Relaxed structures from a DFT study of one CO2 molecule in hydrogenated amorphous silicon, with 10% H (modelled as H12Si108)

They can include metastable forms, forms that only their symmetry keeps from distorting, and reference structures, such as a clean host or a free molecule. Many lattices were held, and may come from another functional. Learned potentials proposed many of the starting structures, and made any amorphous part.

A cell of the film with one added CO2 (1 C, 12 H, 2 O and 108 Si atoms), relaxed in r2SCAN+rVV10:
123
Lattice="12.8895 0.1706 -0.2173 0.1676 13.565 -0.2378 -0.2162 -0.2357 13.3633" pbc="T T T"
H 11.994 3.52 -0.244
Si 12.391 2.09 -0.139
Si 4.001 8.974 0.126
Si 11.505 10.672 0.197
Si 4.79 13.232 0.186
Si 6.19 6.152 0.368
Si 8.45 5.291 0.55
H 10.977 7.087 0.497
Si 9.519 7.357 0.622
Si 0.882 11.097 0.694
H 11.272 13.487 1.044
Si 3.191 3.339 1.211
H 1.875 4.028 1.212
Si 7.213 9.925 1.19
Si 8.557 13.325 1.218
Si 6.557 12.135 1.332
Si 5.691 8.176 1.504
O 0.119 5.542 1.603
Si 7.128 1.82 1.724
Si 4.788 4.953 1.804
C 0.115 6.697 1.757
Si 2.756 10.029 1.837
Si 11.991 0.998 1.852
O 0.115 7.859 1.914
Si 3.176 13.383 1.902
Si 0.947 12.871 2.169
Si 8.185 3.784 2.331
Si 9.086 9.046 2.269
Si 10.88 10.55 2.518
H 10.865 6.54 2.926
Si 3.386 1.852 3.023
Si 9.672 12.593 3.166
Si 3.524 6.175 3.293
Si 3.889 11.652 3.275
H 12.671 4.537 3.385
Si 2.57 8.261 3.435
Si 6.428 4.746 3.518
Si 6.014 12.575 3.542
Si 5.612 1.423 3.6
Si 10.711 1.053 3.767
Si 4.936 8.116 3.76
Si 9.363 2.885 4.128
Si 10.504 6.745 4.36
Si 8.635 8.162 4.388
Si 12.411 10.379 4.389
Si 0.672 12.282 4.467
Si 6.687 6.867 4.629
Si 7.981 12.015 4.722
Si 0.398 4.582 4.941
Si 2.716 4.716 5.026
Si 2.728 2.312 5.236
Si 5.927 3.196 5.199
Si 1.095 8.414 5.26
Si 2.84 12.024 5.298
Si 10.084 4.7 5.365
Si 12.161 0.692 5.48
Si 12.505 6.832 5.533
Si 7.915 2.19 5.833
Si 8.628 10.047 5.852
Si 0.514 2.523 6.045
H 11.249 4.221 6.173
Si 10.941 10.701 6.197
Si 7.578 0.048 6.65
Si 3.376 0.485 6.688
Si 6.763 6.302 6.884
Si 3.326 10.416 6.924
Si 11.373 12.941 6.898
Si 2.765 8.111 7.038
Si 5.306 4.493 7.149
Si 3.255 5.647 7.112
Si 8.825 5.259 7.189
Si 5.461 -0.043 7.69
Si 12.082 7.317 7.821
Si 8.366 3.127 7.884
Si 12.117 9.659 7.917
Si 7.375 10.082 7.907
Si 5.275 11.258 8.052
Si 9.422 13.351 8.057
Si 1.29 10.696 8.205
Si 0.833 2.878 8.346
Si 6.658 7.934 8.586
Si 0.355 12.783 8.565
Si 1.938 0.833 8.663
Si 10.166 6.267 8.761
Si 6.302 3.341 8.951
Si 2.135 4.721 9.054
Si 9.774 1.891 9.214
Si 8.951 11.33 9.273
Si 2.576 7.995 9.438
Si 11.871 2.974 9.619
Si 0.787 6.533 9.647
Si 5.519 1.207 9.682
Si 8.267 6.942 9.931
Si 11.11 10.476 9.889
Si 4.855 7.622 10.091
Si 2.197 10.116 10.237
Si 4.339 11.01 10.214
Si 12.328 12.489 10.45
Si 7.207 4.873 10.488
Si 3.304 0.989 10.615
Si 10.899 4.951 10.594
H 12.528 2.197 10.721
Si 3.344 4.57 11.206
Si 12.287 6.786 11.332
Si 6.973 0.52 11.432
Si 8.987 1.777 11.379
Si 8.087 11.869 11.369
Si 5.32 5.777 11.452
Si 5.096 9.369 11.607
Si 3.424 12.591 11.582
Si 11.037 8.896 11.68
Si 8.963 4.097 11.845
Si 8.833 8.119 11.882
Si 1.319 11.546 11.907
Si 10.819 0.41 11.978
H 2.376 5.329 12.068
Si 7.279 9.823 12.251
Si 3.646 2.541 12.365
H 0.23 6.332 12.744
Si 9.849 12.328 12.895
H 2.834 7.67 13.035
H 0.74 1.55 13.12
Si 5.6 1.388 13.154

A cell of the film with one added CO2 (1 C, 12 H, 2 O and 108 Si atoms), relaxed in r2SCAN+rVV10:
123
Lattice="12.8895 0.1706 -0.2173 0.1676 13.565 -0.2378 -0.2162 -0.2357 13.3633" pbc="T T T"
Si 12.258 1.982 -0.088
H 11.641 3.332 -0.102
Si 3.996 8.954 0.117
Si 11.49 10.662 0.189
Si 4.785 13.239 0.186
C 0.358 4.858 0.31
Si 6.239 6.158 0.365
Si 8.511 5.308 0.557
H 11.064 7.224 0.582
Si 9.582 7.384 0.636
Si 0.873 11.065 0.683
O 12.768 5.463 1.065
H 11.254 13.309 1.089
Si 7.199 9.93 1.186
Si 8.547 13.318 1.226
Si 3.27 3.311 1.292
Si 6.544 12.136 1.335
H 1.978 4.005 1.509
Si 5.689 8.173 1.502
Si 7.134 1.82 1.731
Si 4.856 4.948 1.813
Si 2.735 9.985 1.827
Si 11.937 0.862 1.872
Si 3.177 13.362 1.903
Si 0.959 12.826 2.178
Si 8.215 3.783 2.326
Si 9.066 9.051 2.272
Si 10.87 10.538 2.516
H 10.931 6.582 2.909
Si 3.433 1.801 3.065
Si 9.651 12.572 3.18
H 12.749 4.611 3.317
Si 3.569 6.152 3.296
Si 3.877 11.619 3.27
Si 2.514 8.183 3.384
Si 6.472 4.75 3.53
Si 5.653 1.394 3.63
Si 6.008 12.543 3.553
Si 10.691 1.017 3.789
Si 4.916 8.152 3.757
Si 9.382 2.88 4.127
Si 10.517 6.749 4.334
Si 8.634 8.158 4.387
Si 12.411 10.367 4.384
Si 0.677 12.266 4.477
Si 6.671 6.882 4.624
Si 7.967 11.995 4.737
Si 0.424 4.604 4.903
Si 2.742 4.708 5.036
Si 5.942 3.202 5.202
Si 1.094 8.402 5.24
Si 2.736 2.307 5.252
Si 2.845 12.02 5.299
Si 10.101 4.706 5.351
Si 12.172 0.686 5.479
Si 12.507 6.831 5.526
Si 7.928 2.194 5.829
Si 8.632 10.035 5.86
Si 0.511 2.539 6.024
H 11.257 4.236 6.178
Si 10.941 10.7 6.192
Si 7.574 0.056 6.645
Si 3.374 0.482 6.7
Si 6.769 6.317 6.88
Si 3.331 10.416 6.922
Si 11.375 12.941 6.897
Si 2.778 8.11 7.02
Si 3.266 5.649 7.119
Si 5.32 4.502 7.155
Si 8.834 5.272 7.174
Si 5.46 -0.034 7.699
Si 12.097 7.318 7.81
Si 8.377 3.14 7.875
Si 12.121 9.659 7.906
Si 7.375 10.089 7.906
Si 9.421 13.372 8.046
Si 5.276 11.263 8.051
Si 1.291 10.701 8.198
Si 0.831 2.894 8.338
Si 6.666 7.943 8.588
Si 0.355 12.788 8.565
Si 1.93 0.845 8.667
Si 10.177 6.284 8.747
Si 6.318 3.351 8.952
Si 2.142 4.73 9.068
Si 9.784 1.911 9.207
Si 8.933 11.359 9.262
Si 2.593 8.001 9.421
Si 11.88 2.996 9.63
Si 0.799 6.554 9.643
Si 5.507 1.226 9.689
Si 8.287 6.959 9.923
Si 11.086 10.501 9.852
Si 4.867 7.622 10.09
Si 2.204 10.118 10.225
Si 4.34 11.025 10.214
Si 12.328 12.477 10.442
Si 7.261 4.88 10.472
Si 3.288 1.019 10.631
Si 10.919 4.991 10.591
H 12.522 2.213 10.736
Si 3.401 4.606 11.2
Si 12.264 6.907 11.296
Si 6.956 0.535 11.437
Si 8.978 1.779 11.363
Si 5.387 5.777 11.439
Si 8.056 11.868 11.362
Si 10.99 8.951 11.639
Si 5.08 9.372 11.603
Si 3.416 12.605 11.58
Si 8.999 4.103 11.847
Si 10.767 0.351 11.949
Si 8.821 8.123 11.892
Si 1.317 11.535 11.903
H 2.536 5.506 12.023
Si 7.258 9.82 12.246
Si 3.622 2.58 12.391
O 0.604 4.179 12.694
H 0.179 6.68 12.763
Si 9.811 12.298 12.898
H 2.836 7.647 13.021
Si 5.586 1.404 13.167
H 0.611 1.623 13.194

A cell of the film with one added CO2 (1 C, 12 H, 2 O and 108 Si atoms), relaxed in r2SCAN+rVV10:
123
Lattice="13.5731 0.2809 -0.1255 0.2768 13.2642 -0.0296 -0.1275 -0.0315 12.9481" pbc="T T T"
Si 12.76 11.532 -0.006
Si 0.359 1.579 0.082
Si 2.931 10.126 0.094
H 12.352 10.11 0.135
H 11.324 1.04 0.16
Si 1.539 3.518 0.35
Si 7.268 3.386 0.464
Si 10.782 2.356 0.603
H 12.465 7.921 0.589
H 11.883 3.351 0.689
Si 8.75 8.697 1.071
Si 9.004 12.74 1.121
Si 0.279 7.337 1.174
Si 6.831 7.292 1.15
Si 3.382 2.334 1.272
Si 7.122 1.173 1.369
Si 7.632 10.781 1.355
Si 0.865 5.173 1.867
Si 3.12 5.804 1.884
H 11.905 5.937 1.851
Si 7.429 5.133 1.97
Si 2.921 11.341 2.143
Si 12.778 12.351 2.183
Si 0.183 0.802 2.365
Si 2.587 0.474 2.499
H 11.395 9.59 2.462
Si 10.411 1.994 2.832
Si 10.334 8.593 2.818
Si 10.511 12.924 2.833
Si 3.933 3.929 2.937
Si 1.082 8.53 3.02
Si 11.173 6.412 3.056
Si 5.691 8.097 3.094
Si 3.343 7.656 3.24
Si 0.902 10.819 3.314
Si 6.542 10.265 3.416
Si 9.281 5.218 3.457
Si 6.514 0.789 3.598
Si 12.573 2.47 3.737
Si 5.969 4.597 3.724
Si 4.437 11.072 3.896
Si 0.278 4.183 4.006
Si 4.309 0.118 4.173
Si 9.098 3.075 4.404
Si 8.765 12.849 4.509
Si 6.818 2.773 4.797
Si 6.343 6.631 4.825
Si 2.524 4.088 4.855
Si 12.577 6.135 4.928
Si 0.582 7.511 5.031
Si 9.564 8.904 5.027
O 11.676 11.486 5.024
Si 8.63 6.686 5.139
Si 2.68 6.53 5.229
Si 7.965 10.675 5.265
Si 1.193 11.09 5.674
Si 9.627 1.282 5.82
Si 11.994 1.535 5.862
Si 3.458 10.377 5.929
C 11.328 11.795 6.096
Si 4.43 0.682 6.432
Si 11.357 8.879 6.628
Si 0.13 9.148 6.618
Si 3.054 2.63 6.665
Si 3.551 8.112 6.708
Si 0.413 13.102 6.763
Si 5.581 7.162 6.921
Si 6.2 2.162 7.043
Si 11.636 6.6 7.065
Si 9.394 5.915 7.19
O 10.962 12.066 7.173
Si 6.856 10.779 7.422
Si 4.62 11.756 7.468
Si 1.398 1.575 7.824
Si 8.404 1.781 7.756
Si 11.565 2.648 7.918
Si 4.54 3.425 8.269
Si 9.535 3.794 8.269
Si 6.578 8.645 8.383
Si 4.808 5.731 8.622
Si 8.684 7.655 8.607
Si 10.202 9.473 8.586
Si 0.898 8.448 8.799
Si 8.616 11.252 8.918
Si 13.484 12.785 8.855
Si 13.541 3.163 9.008
Si 3.174 7.582 8.953
Si 12.793 7.13 9.123
Si 8.946 0.256 9.435
Si 11.296 0.853 9.537
Si 3.327 11.582 9.46
Si 1.711 0.249 9.684
Si 1.12 10.62 9.713
Si 0.281 4.963 10.127
Si 4.959 8.57 10.239
Si 11.33 8.579 10.437
Si 9.76 4.536 10.507
Si 6.352 5.593 10.47
Si 3.945 2.95 10.569
Si 8.506 6.485 10.584
Si 7.59 1.435 11
Si 12.518 2.251 10.98
H 12.337 9.468 11.078
Si 8.3 10.411 11.081
Si 6.159 3.413 11.232
Si 11.982 4.529 11.234
H 1.17 8.215 11.27
Si 4.386 10.535 11.326
Si 2.288 4.522 11.381
H 9.46 11.154 11.672
Si 9.299 8.334 11.754
Si 1.805 0.22 11.976
Si 5.446 7.044 12.032
Si 1.147 11.303 11.984
Si 8.991 2.954 12.099
H 11.626 12.166 12.063
Si 3.915 1.218 12.182
Si 6.431 11.199 12.261
Si 6.047 0.262 12.379
H 11.941 5.125 12.603
Si 3.322 6.267 12.575
Si 1.796 8.002 12.62
H 9.451 12.78 12.698

A cell of the film with one added CO2 (1 C, 12 H, 2 O and 108 Si atoms), relaxed in r2SCAN+rVV10:
123
Lattice="13.5731 0.2809 -0.1255 0.2768 13.2642 -0.0296 -0.1275 -0.0315 12.9481" pbc="T T T"
Si 12.761 11.532 0.032
Si 0.361 1.547 0.136
Si 2.96 10.118 0.103
H 12.319 10.119 0.144
H 11.289 1.013 0.21
Si 1.536 3.504 0.32
Si 7.251 3.375 0.477
H 12.486 7.95 0.541
Si 10.746 2.325 0.663
H 11.865 3.296 0.784
Si 8.734 8.72 1.017
Si 0.291 7.35 1.137
Si 6.848 7.276 1.124
Si 9.038 12.715 1.196
Si 3.381 2.328 1.252
Si 7.62 10.789 1.339
Si 7.149 1.16 1.399
H 11.839 5.975 1.721
Si 0.857 5.175 1.81
Si 3.12 5.797 1.847
Si 7.446 5.122 1.974
Si 2.936 11.353 2.14
Si 12.789 12.336 2.234
Si 0.188 0.799 2.426
H 11.385 9.597 2.404
Si 2.606 0.483 2.512
Si 10.304 8.621 2.754
Si 10.402 1.934 2.891
Si 3.955 3.927 2.895
Si 11.135 6.443 2.943
Si 10.535 12.856 2.948
Si 1.114 8.537 2.981
Si 5.711 8.089 3.063
Si 3.368 7.666 3.177
Si 0.93 10.815 3.317
Si 6.532 10.264 3.394
Si 9.303 5.19 3.457
Si 6.552 0.775 3.63
Si 5.98 4.594 3.721
Si 12.558 2.467 3.785
Si 0.243 4.219 3.935
Si 4.439 11.075 3.895
Si 4.337 0.119 4.18
Si 9.116 3.046 4.456
Si 8.79 12.801 4.597
Si 6.828 2.775 4.811
Si 2.521 4.07 4.774
Si 12.537 6.231 4.799
Si 6.361 6.637 4.806
Si 0.605 7.538 4.993
Si 9.56 8.933 4.973
Si 8.652 6.69 5.115
Si 2.71 6.545 5.152
Si 7.934 10.651 5.258
Si 1.194 11.101 5.667
Si 9.63 1.223 5.894
Si 11.971 1.487 5.915
Si 3.458 10.378 5.921
Si 4.434 0.671 6.444
Si 11.359 9.068 6.543
Si 3.035 2.594 6.646
Si 0.14 9.177 6.586
Si 3.563 8.11 6.677
O 0.051 4.136 6.813
Si 0.365 13.053 6.794
Si 5.601 7.174 6.904
Si 6.194 2.175 7.05
Si 11.61 6.763 6.956
Si 9.424 5.952 7.172
C 0.91 4.744 7.322
Si 6.834 10.779 7.409
Si 4.601 11.75 7.475
Si 8.399 1.835 7.78
O 1.781 5.389 7.763
Si 1.385 1.525 7.859
Si 11.565 2.586 7.996
Si 4.525 3.44 8.241
Si 9.574 3.826 8.283
Si 6.593 8.652 8.377
Si 10.229 9.568 8.527
Si 4.833 5.749 8.616
Si 8.722 7.708 8.57
Si 0.904 8.436 8.795
Si 3.221 7.631 8.947
Si 8.613 11.305 8.857
Si 13.424 12.718 8.871
Si 12.767 7.13 9.089
Si 13.519 3.05 9.166
Si 8.913 0.283 9.435
Si 3.313 11.552 9.469
Si 11.258 0.801 9.587
Si 1.668 0.192 9.705
Si 1.103 10.589 9.744
Si 0.169 4.935 10.226
Si 4.993 8.59 10.243
Si 6.387 5.598 10.442
Si 11.339 8.636 10.38
Si 3.945 2.955 10.543
Si 9.739 4.546 10.533
Si 8.529 6.527 10.552
Si 7.583 1.441 11.026
Si 8.317 10.469 11.035
Si 12.455 2.177 11.086
H 12.353 9.496 11.051
Si 6.16 3.423 11.228
Si 2.269 4.514 11.35
Si 11.921 4.468 11.334
H 1.197 8.233 11.254
Si 4.402 10.545 11.331
H 9.47 11.225 11.625
Si 9.308 8.388 11.706
Si 1.801 0.2 11.995
Si 5.459 7.027 12.01
Si 1.152 11.281 12.017
Si 8.984 2.957 12.128
H 11.653 12.198 12.097
Si 3.911 1.218 12.163
Si 6.447 11.227 12.238
Si 6.048 0.278 12.409
Si 3.328 6.248 12.538
Si 1.827 8 12.6
H 11.849 5.053 12.704
H 9.531 12.739 12.793

A cell of the film with one added CO2 (1 C, 12 H, 2 O and 108 Si atoms), relaxed in r2SCAN+rVV10:
123
Lattice="13.0923 -0.1068 0.4186 -0.1023 13.1515 -0.1951 0.4196 -0.1973 13.6696" pbc="T T T"
Si 6.388 7.101 0.105
Si 9.202 2.64 0.437
H 3.473 3.3 0.379
Si 2.077 5.985 0.367
H 6.958 0.421 0.493
Si 12.28 4.712 0.601
Si 4.517 8.492 0.638
Si 8.841 10.147 0.568
Si 4.955 10.792 0.656
Si 9.541 12.29 1.133
Si 11.378 2.69 1.382
Si 3.581 4.378 1.402
Si 5.89 5.061 1.37
Si 0.163 6.332 1.711
Si 3.108 11.764 1.709
Si 11.796 12.34 1.736
Si 6.848 10.592 1.843
Si 7.869 3.867 1.903
Si 9.3 5.782 2.045
Si 7.815 7.536 1.99
Si 12.936 10.196 1.951
Si 9.677 8.934 2.35
Si 11.895 8.195 2.614
Si 4.314 7.943 2.918
Si 8.085 12.169 2.914
Si 3.317 0.647 3.147
Si 1.472 10.795 3.127
Si 6.111 6.518 3.185
Si 2.817 3.038 3.312
Si 11.69 2.563 3.717
Si 5.847 9.51 3.721
Si 0.776 6 3.981
Si 1.22 12.978 3.974
Si 12.141 0.236 4.057
Si 7.797 2.948 4.088
Si 9.273 10.531 4.08
Si 0.603 3.632 4.225
Si 10.023 5.999 4.359
Si 7.367 0.671 4.501
Si 2.744 7.359 4.557
Si 5.047 0.149 4.81
Si 11.979 7.289 4.798
Si 9.923 3.714 4.873
Si 1.595 9.351 4.993
Si 7.716 9.18 5.177
Si 4.917 11.031 5.271
Si 10.638 12.052 5.257
Si 3.831 3.331 5.412
Si 6.196 3.83 5.546
Si 6.36 6.121 5.469
Si 8.507 7.104 5.885
Si 1.983 12.809 6.157
Si 8.789 0.057 6.292
Si 4.303 6.868 6.406
Si 2.878 10.676 6.38
Si 3.888 1.22 6.519
Si 12.66 8.761 6.522
Si 6.422 10.179 6.836
Si 12.922 3.355 6.943
Si 3.122 4.904 7.032
Si 11.625 10.878 7.044
Si 10.559 3.535 7.103
Si 8.975 1.914 7.705
Si 6.958 3.232 7.683
Si 7.911 11.689 7.697
Si 0.88 5.233 7.771
Si 13.212 12.458 7.886
Si 5.441 8.351 7.994
Si 9.217 7.906 8.122
Si 9.662 10.266 8.268
Si 13.066 1.573 8.446
Si 5.162 1.917 8.369
Si 13.012 7.266 8.394
Si 2.455 10.179 8.686
H 4.547 6.239 8.787
Si 3.616 3.562 8.892
H 7.492 12.528 8.85
Si 10.299 4.71 9.143
Si 7.237 7.253 9.243
H 5.32 12.054 9.355
H 5.463 0.952 9.456
Si 1.662 2.436 9.465
Si 6.808 4.924 9.475
Si 10.916 6.916 9.473
Si 1.041 11.87 9.47
Si 1.344 8.275 9.609
Si 4.298 9.292 9.758
Si 9.207 1.583 9.989
Si 0.762 4.495 10.145
Si 4.492 5.419 10.055
Si 11.546 1.559 10.214
H 3.669 0.26 10.447
H 7.103 10.802 10.442
Si 5.632 11.045 10.403
Si 8.594 3.873 10.544
Si 9.999 10.768 10.525
Si 2.225 0.55 10.679
Si 11.634 3.758 10.828
Si 3.32 7.431 10.81
Si 12.279 11.047 11.104
Si 9.397 -0.218 11.511
Si 7.329 7.884 11.604
O 4.553 2.545 11.676
H 6.267 8.931 11.767
Si 13.055 8.959 11.841
Si 11.118 7.543 11.899
Si 11.723 0.04 12.045
Si 9.337 9.06 12.055
C 5.609 2.494 12.173
Si 9.922 4.058 12.442
Si 1.461 4.461 12.409
Si 4.835 11.779 12.432
H 2.048 3.093 12.511
O 6.667 2.456 12.667
H 5.256 0.062 12.903
Si 1.93 0.541 12.968
Si 3.043 7.823 13.098
Si 1.41 9.528 13.225
Si 2.613 11.555 13.183
Si 10.869 5.811 13.604
Si 8.782 0.324 13.655
H 2.923 1.363 13.718
Si 12.818 0.648 14.021

A cell of the film with one added CO2 (1 C, 12 H, 2 O and 108 Si atoms), relaxed in r2SCAN+rVV10:
123
Lattice="13.0923 -0.1068 0.4186 -0.1023 13.1515 -0.1951 0.4196 -0.1973 13.6696" pbc="T T T"
Si 6.383 7.13 0.1
H 3.415 3.397 0.326
H 7.036 0.236 0.387
Si 9.172 2.631 0.431
Si 2.05 6.032 0.369
Si 12.283 4.693 0.598
Si 4.514 8.519 0.645
Si 8.841 10.148 0.561
Si 4.948 10.821 0.656
Si 9.57 12.278 1.137
O 5.338 1.739 1.176
Si 11.356 2.683 1.379
Si 3.55 4.428 1.398
Si 5.873 5.1 1.356
Si 0.135 6.336 1.708
Si 3.099 11.786 1.711
Si 11.816 12.34 1.74
Si 6.848 10.609 1.83
Si 7.854 3.887 1.898
Si 9.3 5.786 2.034
Si 7.814 7.541 1.986
Si 12.937 10.192 1.96
Si 9.667 8.942 2.353
Si 11.879 8.2 2.62
Si 4.31 7.955 2.921
Si 8.088 12.183 2.901
Si 1.473 10.8 3.133
Si 3.271 0.652 3.169
Si 6.109 6.531 3.185
Si 2.802 3.047 3.308
Si 11.679 2.565 3.714
Si 5.845 9.527 3.712
Si 0.764 6.005 3.976
Si 1.195 12.974 3.997
Si 12.129 0.239 4.062
Si 7.783 2.953 4.081
Si 9.264 10.543 4.078
Si 0.593 3.638 4.219
Si 10.017 6.001 4.352
Si 7.355 0.677 4.489
Si 2.74 7.353 4.557
Si 5.034 0.156 4.807
Si 11.97 7.293 4.802
Si 9.911 3.718 4.869
Si 1.596 9.348 4.992
Si 7.709 9.186 5.169
Si 4.915 11.039 5.268
Si 10.628 12.058 5.26
Si 3.819 3.329 5.417
Si 6.185 3.827 5.545
Si 6.355 6.117 5.464
Si 8.5 7.108 5.875
Si 1.982 12.806 6.17
Si 8.774 0.058 6.286
Si 4.299 6.853 6.407
Si 2.879 10.672 6.377
Si 3.887 1.221 6.532
Si 12.66 8.764 6.523
Si 6.415 10.176 6.833
Si 12.917 3.359 6.937
Si 11.628 10.883 7.042
Si 10.552 3.539 7.098
Si 3.13 4.888 7.06
Si 8.967 1.918 7.695
Si 6.948 3.234 7.685
Si 7.906 11.686 7.695
Si 0.879 5.231 7.771
Si 13.217 12.456 7.904
Si 5.442 8.336 7.978
Si 9.216 7.904 8.112
Si 9.662 10.262 8.253
Si 13.073 1.577 8.435
Si 5.165 1.908 8.391
Si 13.012 7.264 8.392
Si 2.465 10.17 8.682
H 4.527 6.214 8.82
Si 3.621 3.546 8.934
H 7.49 12.522 8.851
Si 10.28 4.705 9.145
Si 7.237 7.249 9.237
H 5.306 12.037 9.342
H 5.483 0.937 9.467
Si 1.647 2.446 9.477
Si 6.802 4.923 9.481
Si 10.912 6.91 9.466
Si 1.071 11.87 9.479
Si 1.346 8.27 9.61
Si 4.303 9.265 9.741
Si 9.211 1.583 9.974
Si 0.747 4.507 10.147
Si 4.5 5.406 10.098
Si 11.552 1.57 10.199
H 7.102 10.801 10.432
Si 5.628 11.018 10.377
H 3.689 0.325 10.479
Si 8.573 3.859 10.55
Si 10.027 10.752 10.504
Si 2.231 0.569 10.69
Si 11.623 3.762 10.828
Si 3.321 7.425 10.816
Si 12.302 11.04 11.098
Si 9.445 -0.233 11.46
Si 7.329 7.896 11.596
H 6.273 8.948 11.76
Si 13.056 8.95 11.841
Si 11.116 7.536 11.893
Si 11.76 0.044 12.019
Si 9.343 9.062 12.047
Si 9.907 4.051 12.44
Si 1.472 4.486 12.402
Si 4.807 11.738 12.396
H 2.132 3.147 12.473
O 6.19 2.344 12.689
H 5.195 0.033 12.767
Si 1.939 0.558 12.977
Si 3.044 7.854 13.098
Si 1.397 9.538 13.228
Si 2.598 11.56 13.183
Si 8.853 0.278 13.601
Si 10.872 5.801 13.595
H 2.942 1.384 13.714
C 5.967 1.94 13.764
Si 12.82 0.652 14.019

A cell of the film with one added CO2 (1 C, 12 H, 2 O and 108 Si atoms), relaxed in r2SCAN+rVV10:
123
Lattice="13.5812 -0.2064 0.2481 -0.2071 13.0532 -0.1402 0.2477 -0.1381 13.3765" pbc="T T T"
O 7.906 5.652 0.095
Si 1.16 11.142 0.103
Si 12.269 0.326 0.352
Si 8.396 11.315 0.625
Si 2.167 7.148 0.672
Si 4.761 9.825 0.859
H 10.46 5.135 1.036
H 2.175 3.4 1.084
H 5.775 4.183 1.052
Si 3.252 11.636 1.146
Si 4.044 0.846 1.276
Si 10.452 12.121 1.413
Si 8.181 2.099 1.848
Si 0.07 1.056 1.908
Si 2.155 2.165 1.929
Si 7.668 8.283 2.017
Si 11.749 8.536 2.047
Si 3.863 8.009 2.088
Si 6.725 10.516 2.052
Si 0.207 11.812 2.15
Si 0.348 7.556 2.295
Si 5.986 4.671 2.45
Si 10.121 5.24 2.489
Si 5.981 1.27 2.63
Si 5.814 6.936 2.85
Si 11.708 10.757 2.84
Si 9.883 0.789 2.871
Si 9.809 7.529 2.93
Si 8.183 4.105 3.099
Si 2.151 11.128 3.155
Si 11.967 1.821 3.523
Si 2.116 8.786 3.461
Si 6.268 12.278 3.55
Si 11.82 4.167 3.785
Si 4.976 3.101 3.868
Si 0.072 5.842 3.888
Si 2.662 2.998 4.06
Si 8.409 12.631 4.328
Si 2.331 5.32 4.439
Si 9.57 8.291 5.108
Si 11.494 11.502 5.056
Si 2.732 12.18 5.113
Si 5.899 6.486 5.186
Si 9.291 10.651 5.343
Si 8.581 4.473 5.468
Si 5.035 11.86 5.479
Si 12.086 0.758 5.609
Si 2.346 1.354 5.729
Si 2.508 8.608 5.785
Si 10.746 3.916 5.862
Si 5.427 4.196 5.928
Si 8.052 6.681 6.073
Si 12.92 6.666 6.137
Si 8.347 0.922 6.345
Si 11.524 8.442 6.441
Si 4.663 7.937 6.505
Si 12.862 10.415 6.532
Si 1.676 10.69 6.538
Si 5.714 9.95 6.633
Si 0.268 1.58 6.779
Si 10.426 1.837 6.816
Si 7.263 3.004 6.75
Si 2.031 5.243 6.798
Si 1.171 7.388 7.198
Si 7.935 10.282 7.251
Si 12.031 4.976 7.423
Si 0.34 3.84 7.553
Si 5.014 12.796 7.647
Si 3.496 1.255 7.749
Si 4.089 4.836 7.79
Si 8.143 12.439 7.978
Si 7.564 6.589 8.404
Si 12.193 11.488 8.506
Si 5.142 6.783 8.597
Si 4.674 10.673 8.626
Si 10.827 8.2 8.663
Si 2.34 10.769 8.804
Si 8.537 8.669 8.896
Si 7.172 2.621 9.076
Si 10.15 12.511 9.069
Si 13.645 0.336 9.163
Si 10.503 1.84 9.199
Si 4.115 2.966 9.152
Si 0.981 8.786 9.167
Si 11.192 6.009 9.345
Si 2.277 0.146 9.45
Si 6.746 0.399 9.374
H 5.747 3.234 9.564
Si 12.379 9.522 9.742
Si 0.291 3.989 9.888
Si 9.037 5.403 9.973
Si 12.456 1.97 10.434
Si 8.901 3.083 10.533
Si 5.725 10.495 10.753
H 0.38 12.451 10.75
Si 3.199 1.798 10.997
Si 12.839 5.707 11.003
Si 4.667 7.027 10.977
Si 8.007 9.624 10.956
Si 9.648 11.385 11.032
Si 1.079 7.432 11.061
H 8.814 6.246 11.188
Si 6.157 12.702 11.394
Si 1.906 3.688 11.548
H 6.004 6.596 11.463
Si 11.659 10.279 11.794
Si 2.761 5.912 11.884
O 6.631 4.457 12.048
Si 4.334 9.123 12.033
H 12.262 5.264 12.305
Si 13.424 11.721 12.284
Si 8.311 12.782 12.332
Si 4.909 1.218 12.477
H 5.751 2.441 12.546
H 11.36 7.258 12.518
Si 11.566 1.981 12.65
H 0.985 3.498 12.712
Si 2.002 8.897 12.693
Si 9.193 1.966 12.793
C 7.389 4.981 12.768
Si 11.066 8.536 13.223
Si 8.717 8.934 13.185
H 12.06 3.241 13.281
